Relaxed surfaces of LiSr15O32 (Cm)

Miller indices refer to the conventional cell with roughly a = 14.1 Å, b = 14.1 Å, c = 9.7 Å, beta = 137.0°. A slab's termination, or an adsorbate's site, needn't be the most stable one. Unless it was free, the lattice is the bulk crystal's, which may come from another functional.

A (001) slab (2 Li, 64 O and 30 Sr atoms, net moment 1.8 μB), relaxed in r2SCAN with the first 48 atoms held:
96
Lattice="10.026 0 0 0.0718 10.0258 0 0 0 26.8602" pbc="T T F"
O 2.551 2.533 11.03
O 7.525 2.492 11.029
O 10.038 5.046 11.032
O 5.141 5.104 11.006
O 2.546 7.507 11.029
O 7.623 7.569 11
O 5.118 10.001 11.032
O 10.089 10.017 11.04
Sr 2.471 0.004 11.732
Sr 0.022 2.471 11.732
Sr 5.032 2.52 11.702
Sr 2.556 5.014 11.702
Sr 7.573 5.015 11.749
Sr 5.07 7.537 11.749
Sr 7.551 0.008 11.768
Sr 0.062 7.551 11.768
O 5.003 0.076 12.514
O 2.505 2.487 12.513
O 7.532 2.523 12.514
O 4.969 4.934 12.469
O 0.111 5.003 12.514
O 2.577 7.514 12.514
O 7.55 7.496 12.482
O 10.091 10.019 12.535
O 2.575 0.01 14.325
O 7.468 0.049 14.33
O 0.029 2.575 14.325
O 0.103 7.467 14.33
O 7.349 5.047 14.369
Li 5.247 5.21 14.378
O 5.1 7.313 14.369
O 4.995 2.982 14.483
O 3.017 4.974 14.483
Sr 9.957 5.016 15.02
Sr 5.087 9.921 15.02
Sr 10.089 10.017 15.045
Sr 2.526 2.508 15.067
Sr 7.486 2.585 15.092
Sr 2.638 7.467 15.092
Sr 7.521 7.467 15.103
O 5.005 2.276 15.717
O 2.312 4.988 15.717
O 9.994 2.462 15.806
O 7.691 5.018 15.82
O 10.051 7.535 15.808
O 5.073 7.654 15.82
O 2.533 9.976 15.806
O 7.607 9.997 15.808
O 2.707 0.016 7.719
O 5.042 2.519 7.681
O 0.035 2.707 7.719
O 2.555 5.023 7.681
O 7.562 5.008 7.676
O 10.076 7.397 7.7
O 5.062 7.526 7.676
O 7.469 10.023 7.7
Sr 7.613 2.449 8.411
Sr 2.485 2.467 8.419
Sr 2.504 7.595 8.411
Sr 7.612 7.558 8.396
Sr 5.082 0.012 8.526
Sr 5.053 5.017 8.464
Sr 0.049 5.081 8.526
O 2.484 0.016 9.15
O 0.034 2.484 9.15
Li 9.77 9.7 9.131
O 5.042 2.503 9.177
O 2.539 5.024 9.177
O 7.581 5.011 9.171
O 5.065 7.545 9.171
O 10.072 7.723 9.16
O 7.795 10.017 9.16
O 0.007 0.007 17.643
O 5.013 0.026 17.625
O 2.545 2.526 17.617
O 7.523 2.51 17.642
O 0.062 5.012 17.625
O 2.563 7.505 17.642
O 5.038 5.002 17.696
O 7.58 7.526 17.66
Sr 7.515 0.003 18.334
Sr 5.035 2.531 18.34
Sr 10.042 2.515 18.325
Sr 2.567 5.017 18.34
Sr 7.524 5.018 18.331
Sr 0.057 7.515 18.334
Sr 5.071 7.488 18.331
Sr 2.587 10.023 18.325
O 0.001 0.001 19.142
O 5.011 0 19.122
O 2.516 2.498 19.111
O 7.538 2.512 19.139
O 0.036 5.01 19.122
O 2.566 7.52 19.139
O 5.041 5.005 19.199
O 7.572 7.518 19.156

A (001) slab (2 Li, 64 O and 30 Sr atoms, net moment 2 μB), relaxed in r2SCAN with the first 48 atoms held:
96
Lattice="10.026 0 0 0.0718 10.0258 0 0 0 26.8443" pbc="T T F"
O 5.084 2.459 11.03
O 7.628 5.027 11.025
O 2.495 5.066 11.03
O 5.082 7.592 11.025
O 2.305 0.039 11.068
Li 0.203 0.201 11.078
O 0.055 2.304 11.068
O 10.048 7.999 11.183
O 8.071 9.991 11.183
Sr 4.913 0.007 11.72
Sr 0.043 4.913 11.72
Sr 5.044 5.008 11.745
Sr 2.476 2.459 11.803
Sr 7.62 2.458 11.791
Sr 7.58 7.525 11.767
Sr 2.513 7.602 11.791
O 10.058 7.293 12.417
O 7.365 10.006 12.417
O 2.646 0.009 12.519
O 5.007 2.527 12.508
O 0.028 2.646 12.519
O 2.562 4.988 12.508
O 7.515 4.968 12.506
O 5.022 7.479 12.506
O 5.141 5.104 14.33
O 7.623 7.569 14.325
O 2.551 2.533 14.355
O 7.525 2.492 14.354
O 10.038 5.046 14.357
O 2.546 7.507 14.354
O 5.118 10.001 14.357
O 10.089 10.017 14.365
Sr 5.032 2.52 15.027
Sr 2.556 5.014 15.027
Sr 2.471 0.004 15.057
Sr 7.551 0.008 15.092
Sr 0.022 2.471 15.057
Sr 7.573 5.015 15.074
Sr 5.07 7.537 15.074
Sr 0.062 7.551 15.092
O 5.003 0.076 15.838
O 2.505 2.487 15.838
O 7.532 2.523 15.838
O 4.969 4.934 15.794
O 0.111 5.003 15.838
O 2.577 7.514 15.838
O 7.55 7.496 15.807
O 10.091 10.019 15.86
O 0.041 0.04 7.648
O 5.031 0.009 7.723
O 2.538 2.52 7.692
O 7.562 2.505 7.706
O 0.045 5.031 7.723
O 5.062 5.026 7.69
O 2.559 7.544 7.706
O 7.59 7.535 7.697
Sr 2.523 0.018 8.506
Sr 7.558 0.006 8.501
Sr 0.036 2.522 8.506
Sr 5.046 2.521 8.507
Sr 2.557 5.028 8.507
Sr 7.561 5.021 8.504
Sr 5.075 7.525 8.504
Sr 0.061 7.558 8.501
O 0.004 0.004 9.144
O 5.067 0.008 9.221
O 2.547 2.528 9.195
O 7.551 2.507 9.207
O 5.06 5.024 9.19
O 0.045 5.067 9.221
O 2.561 7.533 9.207
O 7.579 7.525 9.198
Li 5.383 5.345 17.636
O 10.021 2.526 17.665
O 5.013 2.675 17.74
O 2.711 4.994 17.74
O 7.383 5.051 17.667
O 5.104 7.346 17.667
O 10.075 7.49 17.682
O 2.598 10.002 17.665
O 7.562 10.021 17.682
Sr 9.962 5.01 18.3
Sr 5.081 9.926 18.3
Sr 2.527 2.509 18.374
Sr 7.487 2.568 18.409
Sr 2.622 7.468 18.409
Sr 10.091 10.019 18.362
Sr 7.539 7.486 18.47
O 5.005 2.304 19.106
O 2.34 4.989 19.106
O 7.672 5.015 19.138
O 5.07 7.636 19.138
O 7.513 0.018 19.178
O 10.037 2.501 19.163
O 0.071 7.512 19.178
O 2.573 10.019 19.163

A (22-1) slab (3 Li, 96 O and 45 Sr atoms, net moment 2.9 μB), relaxed in r2SCAN with the first 48 atoms held:
144
Lattice="10.026 0 0 -0.0087 13.2497 0 0 0 28.5116" pbc="T T F"
O 4.969 4.02 12.736
Sr 0.034 13.195 12.713
O 2.562 0.734 12.789
O 7.515 0.731 12.769
O 0.012 2.582 12.848
Sr 2.556 3.253 12.816
Sr 7.573 3.299 12.818
O 0.111 4.064 12.805
O 3.017 6.033 12.778
Sr 9.957 6.57 12.82
O 2.312 7.268 12.793
O 7.691 7.37 12.823
O 0.065 9.207 12.79
O 5.036 9.215 12.806
Sr 2.57 9.943 12.823
Sr 7.516 9.907 12.819
O 5.038 10.71 12.809
O 7.62 12.5 12.827
Sr 5.036 13.22 12.808
O 5.141 2.556 12.906
O 7.349 5.919 12.852
O 0.022 10.689 12.891
O 2.487 12.505 12.866
Li 5.247 5.928 13.014
O 0.032 0.641 15.094
O 5.1 5.917 15.117
O 5.022 0.73 15.28
O 2.546 2.578 15.309
Sr 5.07 3.297 15.339
O 7.55 4.031 15.299
O 2.577 4.062 15.317
O 0.103 5.879 15.272
Sr 2.638 6.64 15.271
Sr 7.521 6.651 15.272
O 0.025 7.357 15.34
O 2.544 9.202 15.307
O 7.596 9.203 15.348
Sr 0.05 9.876 15.335
Sr 5.066 9.905 15.286
O 2.551 10.687 15.339
O 7.55 10.686 15.303
Sr 7.571 13.241 15.326
Sr 2.513 0.015 15.402
O 7.623 2.549 15.371
Sr 0.062 3.316 15.353
O 5.073 12.498 15.392
O 5.073 7.368 15.459
O 0.014 12.656 15.799
O 7.595 7.343 7.32
Sr 5.078 6.672 7.582
O 7.465 0.731 7.72
O 0.002 4.194 7.734
O 2.469 7.363 7.701
O 7.401 12.63 7.693
O 5.049 2.588 7.772
Sr 2.484 3.318 7.829
Sr 7.577 3.418 7.822
O 5.058 4.074 7.826
O 2.689 5.906 7.844
O 0.142 9.246 7.826
O 5.011 9.209 7.782
Sr 7.573 9.824 7.782
O 5.169 10.686 7.848
O 2.536 12.422 7.805
Sr 4.84 0.005 7.854
O 2.462 0.663 7.87
O 0.007 2.729 7.881
Sr 0.006 6.653 7.904
Sr 2.573 9.874 7.867
O 9.908 10.707 7.937
O 7.493 6.01 7.985
Li 0.633 12.505 8.051
O 5.068 7.257 9.911
O 0.061 12.618 9.94
Sr 7.628 0.008 10.23
O 5.116 0.751 10.23
O 2.475 4.053 10.231
O 7.554 9.182 10.18
Sr 2.493 0.037 10.299
O 2.624 2.578 10.315
O 7.501 2.613 10.251
Sr 0.032 3.314 10.299
Sr 5.049 3.364 10.286
O 7.622 4.095 10.27
Sr 2.675 6.631 10.339
O 9.856 7.351 10.287
O 2.561 9.173 10.324
Sr 0.032 9.901 10.319
Sr 5.062 9.906 10.314
O 2.521 10.658 10.293
O 7.55 10.661 10.347
O 4.987 12.518 10.284
O 0.219 5.918 10.365
Sr 7.408 6.637 10.442
O 0.024 0.764 10.465
O 5.044 5.998 10.696
O 7.534 5.892 17.747
Sr 0.06 6.579 17.728
Li 0.045 12.59 17.703
O 2.776 0.711 17.846
O 7.368 0.693 17.822
Sr 2.537 3.269 17.842
Sr 7.613 3.253 17.84
O 2.631 5.892 17.752
O 5.06 9.239 17.779
Sr 2.554 9.982 17.846
Sr 7.58 9.986 17.838
Sr 5.062 13.217 17.799
O 5.062 2.548 17.854
O 0.074 2.572 17.893
O 5.086 4.035 17.855
O 0.053 4.068 17.89
Sr 5.082 6.616 17.858
O 2.498 7.364 17.947
O 0.071 9.158 17.857
O 2.156 12.603 17.896
O 7.966 12.591 17.891
O 7.645 7.363 17.968
O 0.043 10.637 17.981
O 5.073 10.714 17.952
O 0.063 5.954 20.143
Sr 2.6 0.008 20.23
Sr 7.548 0.001 20.224
O 7.532 9.219 20.244
O 5.062 12.512 20.219
O 0.053 12.727 20.233
O 2.466 2.545 20.313
O 7.686 2.539 20.295
Sr 5.074 3.272 20.277
Sr 0.062 3.408 20.309
O 2.593 4.029 20.333
O 5.074 5.869 20.347
Sr 2.565 6.599 20.297
Sr 7.584 6.585 20.305
O 5.076 7.36 20.329
O 2.611 9.213 20.266
Sr 0.054 9.743 20.337
Sr 5.071 9.91 20.316
O 5.079 0.737 20.435
O 7.556 4.021 20.357
O 2.46 10.691 20.402
O 7.671 10.693 20.429
O 0.057 7.295 20.792
O 0.059 0.557 21.056

A (11-1) slab (2 Li, 64 O and 30 Sr atoms, net moment 2 μB), relaxed in r2SCAN with the first 54 atoms held:
96
Lattice="9.6845 0 0 4.5363 8.6034 0 0 0 32.4045" pbc="T T F"
Sr 8.742 2.415 12.121
Sr 5.158 0.235 12.156
Sr 2.634 4.505 12.231
Sr 6.135 6.701 12.151
O 3.32 2.024 12.363
O 6.937 4.147 12.52
O 10.478 6.327 12.565
O 13.973 8.585 12.602
O 10.5 3.455 13.703
O 7.944 7.843 13.734
O 6.583 1.66 13.768
O 4.475 5.447 13.758
Li 5.632 3.69 13.893
Sr 12.358 7.409 14.126
Sr 1.608 1.034 14.183
Sr 8.727 5.335 14.161
O 6.108 0.554 14.525
O 9.472 2.876 14.604
O 3.292 5.137 14.61
O 6.931 7.151 14.571
O 6.803 4.219 15.564
O 3.383 2.098 15.71
O 10.469 6.434 15.692
O 14.012 8.598 15.664
Sr 7.652 1.859 16.123
Sr 11.328 3.946 16.138
Sr 5.138 6.044 16.13
Sr 8.696 8.292 16.162
O 2.36 1.488 16.614
O 13.076 7.947 16.61
O 6.001 3.708 16.712
O 9.53 5.822 16.667
O 5.966 0.739 17.697
O 9.504 2.976 17.708
O 3.392 5.087 17.73
O 7.008 7.185 17.743
Sr 7.716 4.75 18.036
Sr 0.643 0.458 18.128
Sr 4.179 2.61 18.104
Sr 11.336 6.936 18.126
O 4.962 0.147 18.618
O 8.518 2.254 18.555
O 2.378 4.426 18.589
O 5.922 6.613 18.573
O 5.997 3.686 19.735
O 2.455 1.586 19.753
O 13.096 8.116 19.765
Sr 6.756 1.268 20.143
Sr 10.315 3.405 20.148
Sr 4.215 5.584 20.114
O 9.692 5.909 20.172
Sr 7.791 7.674 20.224
O 8.477 5.194 20.355
O 12.094 7.316 20.513
O 12.412 7.555 7.843
O 5.233 3.194 7.912
Sr 3.379 5.006 8.335
Sr 5.986 0.729 8.357
O 11.372 6.915 8.708
O 4.228 2.614 8.855
O 11.213 3.897 9.469
O 7.868 1.871 9.687
O 5.245 6.124 9.694
O 8.79 8.329 9.669
Sr 2.445 1.526 10.092
Sr 9.698 5.885 10.195
Sr 13.099 7.952 10.2
Sr 5.989 3.656 10.27
O 6.875 1.24 10.613
O 4.227 5.532 10.616
O 7.958 7.744 10.738
O 10.606 3.517 10.768
O 0.754 0.473 11.619
O 7.876 4.893 11.643
O 11.494 6.995 11.74
O 4.545 2.778 12.217
O 1.48 0.944 20.683
O 5.052 3.211 20.759
O 8.466 2.307 21.585
O 5.899 6.603 21.563
Li 10.561 6.98 21.643
O 5.075 0.167 21.662
O 2.498 4.338 21.712
Sr 3.363 2.004 22.044
Sr 6.877 4.276 22.1
Sr 13.863 8.489 22.11
O 7.635 1.805 22.695
O 11.325 3.736 22.704
O 5.088 6.121 22.697
O 8.613 8.246 22.651
O 11.857 7.298 23.182
O 5.03 3.104 23.709
Sr 5.985 0.604 23.91
Sr 3.24 5.201 23.886
O 3.934 2.722 24.495
O 11.977 7.375 24.655
